Relaxed structures from a DFT study of gaseous InMe(iBu); name: isobutyl(methyl)indium

They can include metastable forms and fragments. An ion may have rearranged or come apart. Learned potentials proposed many of the starting structures.

The neutral form of InMe(iBu) (5 C, 12 H and 1 In atoms, doublet), relaxed in ωB97X-D3(BJ):
18
pbc="F F F"
In 0.662 -1.698 -1.238
C -0.922 -0.846 -2.477
H -0.524 0.033 -3.013
H -1.297 -1.567 -3.218
H -1.761 -0.509 -1.846
C 0.306 1.567 0.192
C 0.521 0.384 1.139
C -0.815 -0.237 1.556
C 1.459 -0.668 0.534
H -0.2 1.247 -0.735
H 1.265 2.03 -0.091
H -0.32 2.346 0.658
H 0.998 0.78 2.057
H -1.368 -0.609 0.674
H -1.466 0.495 2.061
H -0.665 -1.087 2.242
H 1.708 -1.447 1.274
H 2.42 -0.215 0.229

The cation of InMe(iBu) (5 C, 12 H and 1 In atoms, charge +1, singlet), relaxed in ωB97X-D3(BJ):
18
pbc="F F F"
In -0.005 -0.804 -1.361
C -1.331 -0.837 -2.971
H -0.911 -0.259 -3.808
H -1.497 -1.876 -3.294
H -2.29 -0.392 -2.666
C 0.659 1.66 0.685
C 0.732 0.256 1.289
C -0.637 -0.205 1.792
C 1.31 -0.747 0.279
H -0.058 1.696 -0.166
H 1.637 2 0.312
H 0.297 2.399 1.415
H 1.424 0.285 2.148
H -1.387 -0.215 0.969
H -1.04 0.476 2.557
H -0.6 -1.217 2.223
H 1.391 -1.766 0.689
H 2.306 -0.453 -0.09

The anion of InMe(iBu) (5 C, 12 H and 1 In atoms, charge -1, singlet), relaxed in ωB97X-D3(BJ):
18
pbc="F F F"
In -0.851 -2.255 -0.082
C -0.684 -2.603 -2.332
H 0.367 -2.438 -2.646
H -0.982 -3.616 -2.658
H -1.304 -1.865 -2.877
C 1.195 0.279 1.652
C -0.099 0.754 0.984
C -0.06 2.28 0.787
C -0.361 -0.029 -0.304
H 2.057 0.448 0.98
H 1.396 0.81 2.6
H 1.143 -0.802 1.864
H -0.926 0.538 1.691
H -1.001 2.641 0.338
H 0.76 2.557 0.099
H 0.096 2.823 1.739
H 0.496 0.088 -1.001
H -1.242 0.39 -0.835

The neutral form of In(iBu) (4 C, 9 H and 1 In atoms, singlet), relaxed in ωB97X-D3(BJ):
14
pbc="F F F"
In 1.505 2.256 -0.183
C 0.74 -1.066 -0.658
C -0.422 -0.213 -0.137
C -0.393 -0.145 1.394
C -0.379 1.196 -0.746
H 1.716 -0.641 -0.351
H 0.703 -2.097 -0.268
H 0.736 -1.118 -1.758
H -1.36 -0.728 -0.424
H -0.47 -1.145 1.853
H -1.22 0.472 1.781
H 0.552 0.303 1.755
H -0.457 1.141 -1.849
H -1.251 1.788 -0.408

The cation of In(iBu) (4 C, 9 H and 1 In atoms, charge +1, doublet), relaxed in ωB97X-D3(BJ):
14
pbc="F F F"
In 1.613 1.951 -0.669
C 0.54 -1.183 -0.657
C -0.446 -0.201 -0.018
C -0.114 0.081 1.45
C -0.606 1.061 -0.824
H 1.583 -0.804 -0.603
H 0.541 -2.145 -0.126
H 0.304 -1.376 -1.715
H -1.454 -0.67 -0.05
H -0.132 -0.844 2.044
H -0.819 0.793 1.905
H 0.91 0.495 1.563
H -0.723 0.964 -1.914
H -1.197 1.879 -0.386

The anion of In(iBu) (4 C, 9 H and 1 In atoms, charge -1, doublet), relaxed in ωB97X-D3(BJ):
14
pbc="F F F"
In -0.311 0.406 3.196
C -0.836 1.121 -0.264
C -0.257 -0.267 0.031
C 0.391 -0.851 -1.236
C 0.691 -0.206 1.232
H -0.025 1.838 -0.483
H -1.526 1.112 -1.127
H -1.394 1.505 0.608
H -1.108 -0.924 0.3
H 0.784 -1.863 -1.044
H 1.241 -0.222 -1.558
H -0.323 -0.915 -2.079
H 1.137 -1.205 1.42
H 1.537 0.474 1.005
